Crystal record: Pt6TeSe7 (Cm)

This crystal was built from Pd3Te4 (R-3m; itself a constructed crystal) by replacing 87.5% of the Te by Se in an ordered pattern, then replacing Pd by Pt.

Method
Structure relaxed by r2SCAN+rVV10 in our DFT code. Also run on that structure: the hybrid HSE06 (our DFT code) and the hybrid HSEsol (our DFT code). Relaxed separately: rVV10 (our DFT code).

Computing times, on virtual CPUs of a shared Intel Xeon server
Method | k-points | One run
r2SCAN+rVV10 (our DFT code) | 8×5×8 | 3 min on 8 CPUs
r2SCAN+rVV10 (VASP) | 8×5×8 | not given
rVV10 (our DFT code) | 8×5×8 | 3.9 min on 4 CPUs
OFR2 (VASP) | 8×5×8 | not given
r2SCAN (our DFT code) | 8×5×8 | 6 min on 2 CPUs
HSE06 (our DFT code) | 8×5×8 | 6.4 min on 16 CPUs
HSEsol (our DFT code) | 8×5×8 | 4.8 min on 16 CPUs
One run is the wall time to compute the 14-atom cell from scratch, at fixed geometry with those k-points, plus any analysis of its bands, orbitals and charges, which differs between methods.

HSE06 tends to make a metal's bands too wide and its moments too large, so a GGA is often nearer to measurement. HSEsol tends to make a metal's bands too wide and its moments too large, so a GGA is often nearer to measurement. HSEsol is HSE06's screened hybrid on PBEsol in place of PBE. The density of states is a broadened average over interpolated bands, and can be 20% or more from the value at the Fermi level itself.

Structure
data_Pt6TeSe7
_symmetry_space_group_name_H-M 'Cm'
_symmetry_Int_Tables_number 8
_cell_length_a 23.315
_cell_length_b 3.775
_cell_length_c 6.535
_cell_angle_alpha 90
_cell_angle_beta 95.33
_cell_angle_gamma 90
loop_
_atom_site_label
_atom_site_fract_x
_atom_site_fract_y
_atom_site_fract_z
Pt1 0.998 0 0.9957
Pt2 0.4975 0 0.5038
Pt3 0.2172 0 0.0717
Pt4 0.7173 0 0.5725
Pt5 0.785 0 0.9284
Pt6 0.2848 0 0.4279
Se1 0.4438 0 0.1489
Se2 0.9396 0 0.6463
Se3 0.5527 0 0.8499
Te1 0.0601 0 0.3547
Se4 0.1689 0 0.7228
Se5 0.6692 0 0.2227
Se6 0.833 0 0.2776
Se7 0.3329 0 0.7773

Properties
Property | r2SCAN+rVV10 | HSE06 | rVV10 | HSEsol
Formation energy (eV/atom) | −0.379 | n/a | −0.303 | n/a
Volume per atom (Å³) | 20.45 | n/a | 21.65 | n/a
Density of states within 0.4 eV of E_F (states/eV per atom) | 0.32 | 0.26 | 0.38 | 0.27

It has no band gap in r2SCAN+rVV10, and the states at the Fermi level are mainly Se p and Pt d. It has none in HSE06 or HSEsol either.